Relaxed structures from a DFT study of these cases:
- the Σ3 (111)[1-10] symmetric tilt grain boundary in fcc Ir; pulled along its normal at 0 K with the lateral lattice held, 12-site bicrystal 2.7 Å across at its narrowest with boundaries 13 Å apart
- a perfect crystal of fcc Ir; pulled normal to (111) at 0 K with the lateral lattice held and no shear, in its smallest cell

They can include metastable forms, forms that only their symmetry keeps from distorting, and reference structures, such as a clean host or a free molecule. Many lattices were held, and may come from another functional. Learned potentials proposed many of the starting structures, and made any amorphous part.

A periodic cell (12 Ir atoms), relaxed in r2SCAN with the lattice held, which leaves a tensile stress of 0.3 GPa along z:
12
Lattice="2.7242 0 0 1.3621 2.3593 0 0 0 26.6993" pbc="T T T"
Ir 3.404 1.178 -0.002
Ir 2.042 0.392 2.231
Ir 2.042 1.965 4.444
Ir 3.403 1.178 6.673
Ir 2.039 0.391 8.901
Ir 2.039 1.964 11.114
Ir 3.402 1.178 13.348
Ir 2.039 1.963 15.581
Ir 2.039 0.39 17.794
Ir 3.402 1.178 20.022
Ir 2.042 1.965 22.251
Ir 2.043 0.392 24.464

A periodic cell (12 Ir atoms), relaxed in r2SCAN with the lattice held, which leaves a tensile stress of 18.8 GPa along z:
12
Lattice="2.7242 0 0 1.3621 2.3593 0 0 0 27.5003" pbc="T T T"
Ir 2.044 0.389 2.299
Ir 2.042 1.96 4.574
Ir 0.678 1.171 6.868
Ir 2.037 0.384 9.161
Ir 2.034 1.956 11.436
Ir 3.395 1.167 13.742
Ir 2.034 1.954 16.049
Ir 2.037 0.382 18.323
Ir 0.677 1.171 20.618
Ir 2.042 1.958 22.912
Ir 2.045 0.386 25.186
Ir 0.683 1.174 27.493

A periodic cell (12 Ir atoms), relaxed in r2SCAN with the lattice held, which leaves a tensile stress of 32.5 GPa along z:
12
Lattice="2.7242 0 0 1.3621 2.3593 0 0 0 28.3013" pbc="T T T"
Ir 2.049 0.401 2.377
Ir 2.044 1.972 4.711
Ir 3.404 1.184 7.07
Ir 2.04 0.395 9.429
Ir 2.035 1.964 11.764
Ir 3.396 1.176 14.145
Ir 2.036 1.962 16.526
Ir 2.04 0.39 18.861
Ir 0.68 1.177 21.221
Ir 2.045 1.965 23.58
Ir 2.049 0.397 25.916
Ir 0.689 1.186 28.297

A periodic cell (12 Ir atoms), relaxed in r2SCAN with the lattice held, which leaves a tensile stress of 42.1 GPa along z:
12
Lattice="2.7242 0 0 1.3621 2.3593 0 0 0 29.1023" pbc="T T T"
Ir 2.058 0.396 2.457
Ir 2.052 1.966 4.851
Ir 0.686 1.177 7.272
Ir 2.044 0.388 9.694
Ir 2.037 1.957 12.088
Ir 3.396 1.168 14.548
Ir 2.036 1.954 17.008
Ir 2.043 0.386 19.402
Ir 0.684 1.174 21.824
Ir 2.05 1.963 24.245
Ir 2.057 0.395 26.64
Ir 0.698 1.183 29.099

A periodic cell (12 Ir atoms), relaxed in r2SCAN with the lattice held, which leaves a tensile stress of 48.0 GPa along z:
12
Lattice="2.7242 0 0 1.3621 2.3593 0 0 0 29.9032" pbc="T T T"
Ir 2.055 0.399 2.556
Ir 2.05 1.969 4.993
Ir 0.686 1.181 7.47
Ir 2.047 0.393 9.956
Ir 2.042 1.962 12.39
Ir 3.398 1.174 14.966
Ir 2.04 1.962 17.501
Ir 2.045 0.393 19.947
Ir 0.686 1.181 22.425
Ir 2.05 1.97 24.905
Ir 2.055 0.4 27.35
Ir 0.698 1.189 29.886

A periodic cell (12 Ir atoms), relaxed in PBEsol with the lattice held, which leaves a tensile stress of 0.4 GPa along z:
12
Lattice="2.7109 0 0 1.3555 2.3477 0 0 0 26.5688" pbc="T T T"
Ir 2.029 0.384 2.211
Ir 2.03 1.949 4.414
Ir 3.383 1.165 6.631
Ir 2.026 0.382 8.848
Ir 2.026 1.947 11.052
Ir 3.382 1.164 13.273
Ir 2.026 1.946 15.495
Ir 2.026 0.381 17.698
Ir 3.383 1.165 19.915
Ir 2.03 1.948 22.132
Ir 2.029 0.383 24.336
Ir 0.674 1.166 26.558

A periodic cell (12 Ir atoms), relaxed in PBEsol with the lattice held, which leaves a tensile stress of 19.6 GPa along z:
12
Lattice="2.7109 0 0 1.3555 2.3477 0 0 0 27.3658" pbc="T T T"
Ir 2.019 0.386 2.287
Ir 2.017 1.95 4.553
Ir 3.37 1.167 6.835
Ir 2.011 0.382 9.117
Ir 2.01 1.946 11.382
Ir 3.364 1.163 13.676
Ir 2.009 1.947 15.969
Ir 2.011 0.383 18.235
Ir 3.37 1.167 20.517
Ir 2.017 1.951 22.8
Ir 2.019 0.387 25.065
Ir 3.375 1.17 27.359

A periodic cell (12 Ir atoms), relaxed in PBEsol with the lattice held, which leaves a tensile stress of 33.8 GPa along z:
12
Lattice="2.7109 0 0 1.3555 2.3477 0 0 0 28.1629" pbc="T T T"
Ir 3.379 1.169 -0.003
Ir 2.021 0.385 2.365
Ir 2.017 1.948 4.692
Ir 3.369 1.163 7.038
Ir 2.01 0.379 9.384
Ir 2.006 1.941 11.712
Ir 3.359 1.157 14.079
Ir 2.006 1.941 16.446
Ir 2.01 0.378 18.773
Ir 3.369 1.163 21.119
Ir 2.017 1.947 23.466
Ir 2.021 0.385 25.793

A periodic cell (12 Ir atoms), relaxed in PBEsol with the lattice held, which leaves a tensile stress of 43.9 GPa along z:
12
Lattice="2.7109 0 0 1.3555 2.3477 0 0 0 28.9599" pbc="T T T"
Ir 2.02 0.383 2.437
Ir 2.012 1.944 4.826
Ir 3.364 1.159 7.236
Ir 2.005 0.376 9.643
Ir 2 1.937 12.032
Ir 3.35 1.153 14.474
Ir 1.998 1.939 16.919
Ir 2.005 0.377 19.307
Ir 3.364 1.161 21.715
Ir 2.012 1.946 24.124
Ir 2.018 0.382 26.512
Ir 3.378 1.167 28.956

A periodic cell (12 Ir atoms), relaxed in PBEsol with the lattice held, which leaves a tensile stress of 50.4 GPa along z:
12
Lattice="2.7109 0 0 1.3555 2.3477 0 0 0 29.757" pbc="T T T"
Ir 2.019 0.382 2.52
Ir 2.012 1.943 4.962
Ir 3.364 1.158 7.433
Ir 2.005 0.373 9.9
Ir 1.998 1.934 12.346
Ir 3.35 1.149 14.858
Ir 1.999 1.934 17.405
Ir 2.006 0.373 19.841
Ir 3.365 1.157 22.313
Ir 2.013 1.943 24.779
Ir 2.019 0.381 27.221
Ir 3.378 1.167 29.753

A periodic cell (12 Ir atoms), relaxed in RPBE with the lattice held, which leaves a tensile stress of 0.3 GPa along z:
12
Lattice="2.7493 0 0 1.3746 2.3809 0 0 0 26.9445" pbc="T T T"
Ir 3.426 1.195 0.003
Ir 2.053 0.401 2.257
Ir 2.053 1.989 4.491
Ir 3.425 1.195 6.739
Ir 2.049 0.399 8.988
Ir 2.048 1.986 11.222
Ir 3.424 1.194 13.476
Ir 2.048 1.988 15.729
Ir 2.049 0.401 17.963
Ir 3.425 1.195 20.211
Ir 2.052 1.99 22.46
Ir 2.052 0.403 24.694

A periodic cell (12 Ir atoms), relaxed in RPBE with the lattice held, which leaves a tensile stress of 16.8 GPa along z:
12
Lattice="2.7493 0 0 1.3746 2.3809 0 0 0 27.7528" pbc="T T T"
Ir 3.435 1.191 0.006
Ir 2.06 0.398 2.333
Ir 2.057 1.984 4.63
Ir 3.429 1.188 6.944
Ir 2.052 0.393 9.259
Ir 2.049 1.979 11.556
Ir 3.424 1.186 13.883
Ir 2.049 1.979 16.21
Ir 2.052 0.393 18.506
Ir 3.429 1.188 20.821
Ir 2.058 1.984 23.136
Ir 2.06 0.398 25.432

A periodic cell (12 Ir atoms), relaxed in RPBE with the lattice held, which leaves a tensile stress of 28.8 GPa along z:
12
Lattice="2.7493 0 0 1.3746 2.3809 0 0 0 28.5611" pbc="T T T"
Ir 0.693 1.195 0.004
Ir 2.067 0.401 2.405
Ir 2.061 1.985 4.764
Ir 3.433 1.19 7.144
Ir 2.055 0.394 9.523
Ir 2.05 1.979 11.882
Ir 3.423 1.184 14.284
Ir 2.05 1.978 16.685
Ir 2.055 0.394 19.044
Ir 3.433 1.19 21.424
Ir 2.061 1.985 23.804
Ir 2.067 0.4 26.162

A periodic cell (12 Ir atoms), relaxed in RPBE with the lattice held, which leaves a tensile stress of 37.2 GPa along z:
12
Lattice="2.7493 0 0 1.3746 2.3809 0 0 0 29.3695" pbc="T T T"
Ir 3.437 1.195 0.008
Ir 2.059 0.399 2.486
Ir 2.053 1.983 4.905
Ir 3.424 1.187 7.348
Ir 2.047 0.392 9.791
Ir 2.041 1.975 12.211
Ir 3.412 1.179 14.688
Ir 2.04 1.975 17.171
Ir 2.047 0.391 19.591
Ir 3.424 1.185 22.033
Ir 2.053 1.981 24.475
Ir 2.059 0.398 26.894

A periodic cell (12 Ir atoms), relaxed in RPBE with the lattice held, which leaves a tensile stress of 42.4 GPa along z:
12
Lattice="2.7493 0 0 1.3746 2.3809 0 0 0 30.1778" pbc="T T T"
Ir 2.054 0.408 2.585
Ir 2.048 1.993 5.047
Ir 3.42 1.198 7.548
Ir 2.042 0.402 10.051
Ir 2.036 1.985 12.513
Ir 3.407 1.188 15.114
Ir 2.037 1.983 17.663
Ir 2.044 0.4 20.137
Ir 3.422 1.195 22.639
Ir 2.05 1.991 25.135
Ir 2.057 0.407 27.612
Ir 3.435 1.202 30.154

A periodic cell (1 Ir atom), relaxed in r2SCAN with the lattice held, which leaves a tensile stress of 0.2 GPa along z:
1
Lattice="-1.3621 -0.7864 2.2243 1.3621 -0.7864 2.2243 0 1.5728 2.2243" pbc="T T T"
Ir 0 0 0

A periodic cell (1 Ir atom), relaxed in r2SCAN with the lattice held, which leaves a tensile stress of 19.3 GPa along z:
1
Lattice="-1.3621 -0.7864 2.2911 1.3621 -0.7864 2.2911 0 1.5728 2.2911" pbc="T T T"
Ir 0 0 0

A periodic cell (1 Ir atom), relaxed in r2SCAN with the lattice held, which leaves a tensile stress of 33.5 GPa along z:
1
Lattice="-1.3621 -0.7864 2.3578 1.3621 -0.7864 2.3578 0 1.5728 2.3578" pbc="T T T"
Ir 0 0 0

A periodic cell (1 Ir atom), relaxed in r2SCAN with the lattice held, which leaves a tensile stress of 43.5 GPa along z:
1
Lattice="-1.3621 -0.7864 2.4245 1.3621 -0.7864 2.4245 0 1.5728 2.4245" pbc="T T T"
Ir 0 0 0

A periodic cell (1 Ir atom), relaxed in r2SCAN with the lattice held, which leaves a tensile stress of 49.8 GPa along z:
1
Lattice="-1.3621 -0.7864 2.4913 1.3621 -0.7864 2.4913 0 1.5728 2.4913" pbc="T T T"
Ir 0 0 0

A periodic cell (1 Ir atom), relaxed in r2SCAN with the lattice held, which leaves a tensile stress of 53.0 GPa along z:
1
Lattice="-1.3621 -0.7864 2.558 1.3621 -0.7864 2.558 0 1.5728 2.558" pbc="T T T"
Ir 0 0 0

A periodic cell (1 Ir atom), relaxed in r2SCAN with the lattice held, which leaves a tensile stress of 53.7 GPa along z:
1
Lattice="-1.3621 -0.7864 2.6247 1.3621 -0.7864 2.6247 0 1.5728 2.6247" pbc="T T T"
Ir 0 0 0

A periodic cell (1 Ir atom), relaxed in r2SCAN with the lattice held, which leaves a tensile stress of 52.6 GPa along z:
1
Lattice="-1.3621 -0.7864 2.6915 1.3621 -0.7864 2.6915 0 1.5728 2.6915" pbc="T T T"
Ir 0 0 0

A periodic cell (1 Ir atom), relaxed in r2SCAN with the lattice held, which leaves a tensile stress of 50.3 GPa along z:
1
Lattice="-1.3621 -0.7864 2.7582 1.3621 -0.7864 2.7582 0 1.5728 2.7582" pbc="T T T"
Ir 0 0 0

A periodic cell (1 Ir atom), relaxed in r2SCAN with the lattice held, which leaves a tensile stress of 47.2 GPa along z:
1
Lattice="-1.3621 -0.7864 2.8249 1.3621 -0.7864 2.8249 0 1.5728 2.8249" pbc="T T T"
Ir 0 0 0

A periodic cell (1 Ir atom), relaxed in r2SCAN with the lattice held, which leaves a tensile stress of 53.3 GPa along z:
1
Lattice="-1.3621 -0.7864 2.6581 1.3621 -0.7864 2.6581 0 1.5728 2.6581" pbc="T T T"
Ir 0 0 0

A periodic cell (1 Ir atom), relaxed in r2SCAN with the lattice held, which leaves a tensile stress of 53.6 GPa along z:
1
Lattice="-1.3621 -0.7864 2.6414 1.3621 -0.7864 2.6414 0 1.5728 2.6414" pbc="T T T"
Ir 0 0 0

A periodic cell (1 Ir atom), relaxed in PBEsol with the lattice held, which leaves a tensile stress of 0.4 GPa along z:
1
Lattice="-1.3555 -0.7826 2.2135 1.3555 -0.7826 2.2135 0 1.5652 2.2135" pbc="T T T"
Ir 0 0 0

A periodic cell (1 Ir atom), relaxed in PBEsol with the lattice held, which leaves a tensile stress of 20.1 GPa along z:
1
Lattice="-1.3555 -0.7826 2.2799 1.3555 -0.7826 2.2799 0 1.5652 2.2799" pbc="T T T"
Ir 0 0 0

A periodic cell (1 Ir atom), relaxed in PBEsol with the lattice held, which leaves a tensile stress of 34.7 GPa along z:
1
Lattice="-1.3555 -0.7826 2.3463 1.3555 -0.7826 2.3463 0 1.5652 2.3463" pbc="T T T"
Ir 0 0 0

A periodic cell (1 Ir atom), relaxed in PBEsol with the lattice held, which leaves a tensile stress of 45.1 GPa along z:
1
Lattice="-1.3555 -0.7826 2.4127 1.3555 -0.7826 2.4127 0 1.5652 2.4127" pbc="T T T"
Ir 0 0 0

A periodic cell (1 Ir atom), relaxed in PBEsol with the lattice held, which leaves a tensile stress of 51.8 GPa along z:
1
Lattice="-1.3555 -0.7826 2.4791 1.3555 -0.7826 2.4791 0 1.5652 2.4791" pbc="T T T"
Ir 0 0 0

A periodic cell (1 Ir atom), relaxed in PBEsol with the lattice held, which leaves a tensile stress of 55.3 GPa along z:
1
Lattice="-1.3555 -0.7826 2.5455 1.3555 -0.7826 2.5455 0 1.5652 2.5455" pbc="T T T"
Ir 0 0 0

A periodic cell (1 Ir atom), relaxed in PBEsol with the lattice held, which leaves a tensile stress of 56.2 GPa along z:
1
Lattice="-1.3555 -0.7826 2.6119 1.3555 -0.7826 2.6119 0 1.5652 2.6119" pbc="T T T"
Ir 0 0 0

A periodic cell (1 Ir atom), relaxed in PBEsol with the lattice held, which leaves a tensile stress of 55.3 GPa along z:
1
Lattice="-1.3555 -0.7826 2.6783 1.3555 -0.7826 2.6783 0 1.5652 2.6783" pbc="T T T"
Ir 0 0 0

A periodic cell (1 Ir atom), relaxed in PBEsol with the lattice held, which leaves a tensile stress of 53.0 GPa along z:
1
Lattice="-1.3555 -0.7826 2.7447 1.3555 -0.7826 2.7447 0 1.5652 2.7447" pbc="T T T"
Ir 0 0 0

A periodic cell (1 Ir atom), relaxed in PBEsol with the lattice held, which leaves a tensile stress of 49.8 GPa along z:
1
Lattice="-1.3555 -0.7826 2.8111 1.3555 -0.7826 2.8111 0 1.5652 2.8111" pbc="T T T"
Ir 0 0 0

A periodic cell (1 Ir atom), relaxed in PBEsol with the lattice held, which leaves a tensile stress of 55.9 GPa along z:
1
Lattice="-1.3555 -0.7826 2.6451 1.3555 -0.7826 2.6451 0 1.5652 2.6451" pbc="T T T"
Ir 0 0 0

A periodic cell (1 Ir atom), relaxed in PBEsol with the lattice held, which leaves a tensile stress of 56.1 GPa along z:
1
Lattice="-1.3555 -0.7826 2.6285 1.3555 -0.7826 2.6285 0 1.5652 2.6285" pbc="T T T"
Ir 0 0 0

A periodic cell (1 Ir atom), relaxed in RPBE with the lattice held, which leaves a tensile stress of 0.3 GPa along z:
1
Lattice="-1.3746 -0.7936 2.2448 1.3746 -0.7936 2.2448 0 1.5873 2.2448" pbc="T T T"
Ir 0 0 0

A periodic cell (1 Ir atom), relaxed in RPBE with the lattice held, which leaves a tensile stress of 17.2 GPa along z:
1
Lattice="-1.3746 -0.7936 2.3121 1.3746 -0.7936 2.3121 0 1.5873 2.3121" pbc="T T T"
Ir 0 0 0

A periodic cell (1 Ir atom), relaxed in RPBE with the lattice held, which leaves a tensile stress of 29.7 GPa along z:
1
Lattice="-1.3746 -0.7936 2.3794 1.3746 -0.7936 2.3794 0 1.5873 2.3794" pbc="T T T"
Ir 0 0 0

A periodic cell (1 Ir atom), relaxed in RPBE with the lattice held, which leaves a tensile stress of 38.4 GPa along z:
1
Lattice="-1.3746 -0.7936 2.4468 1.3746 -0.7936 2.4468 0 1.5873 2.4468" pbc="T T T"
Ir 0 0 0

A periodic cell (1 Ir atom), relaxed in RPBE with the lattice held, which leaves a tensile stress of 43.9 GPa along z:
1
Lattice="-1.3746 -0.7936 2.5141 1.3746 -0.7936 2.5141 0 1.5873 2.5141" pbc="T T T"
Ir 0 0 0

A periodic cell (1 Ir atom), relaxed in RPBE with the lattice held, which leaves a tensile stress of 46.6 GPa along z:
1
Lattice="-1.3746 -0.7936 2.5815 1.3746 -0.7936 2.5815 0 1.5873 2.5815" pbc="T T T"
Ir 0 0 0

A periodic cell (1 Ir atom), relaxed in RPBE with the lattice held, which leaves a tensile stress of 47.1 GPa along z:
1
Lattice="-1.3746 -0.7936 2.6488 1.3746 -0.7936 2.6488 0 1.5873 2.6488" pbc="T T T"
Ir 0 0 0

A periodic cell (1 Ir atom), relaxed in RPBE with the lattice held, which leaves a tensile stress of 46.1 GPa along z:
1
Lattice="-1.3746 -0.7936 2.7162 1.3746 -0.7936 2.7162 0 1.5873 2.7162" pbc="T T T"
Ir 0 0 0

A periodic cell (1 Ir atom), relaxed in RPBE with the lattice held, which leaves a tensile stress of 43.9 GPa along z:
1
Lattice="-1.3746 -0.7936 2.7835 1.3746 -0.7936 2.7835 0 1.5873 2.7835" pbc="T T T"
Ir 0 0 0

A periodic cell (1 Ir atom), relaxed in RPBE with the lattice held, which leaves a tensile stress of 41.1 GPa along z:
1
Lattice="-1.3746 -0.7936 2.8509 1.3746 -0.7936 2.8509 0 1.5873 2.8509" pbc="T T T"
Ir 0 0 0

A periodic cell (1 Ir atom), relaxed in RPBE with the lattice held, which leaves a tensile stress of 46.7 GPa along z:
1
Lattice="-1.3746 -0.7936 2.6825 1.3746 -0.7936 2.6825 0 1.5873 2.6825" pbc="T T T"
Ir 0 0 0

A periodic cell (1 Ir atom), relaxed in RPBE with the lattice held, which leaves a tensile stress of 47.0 GPa along z:
1
Lattice="-1.3746 -0.7936 2.6657 1.3746 -0.7936 2.6657 0 1.5873 2.6657" pbc="T T T"
Ir 0 0 0
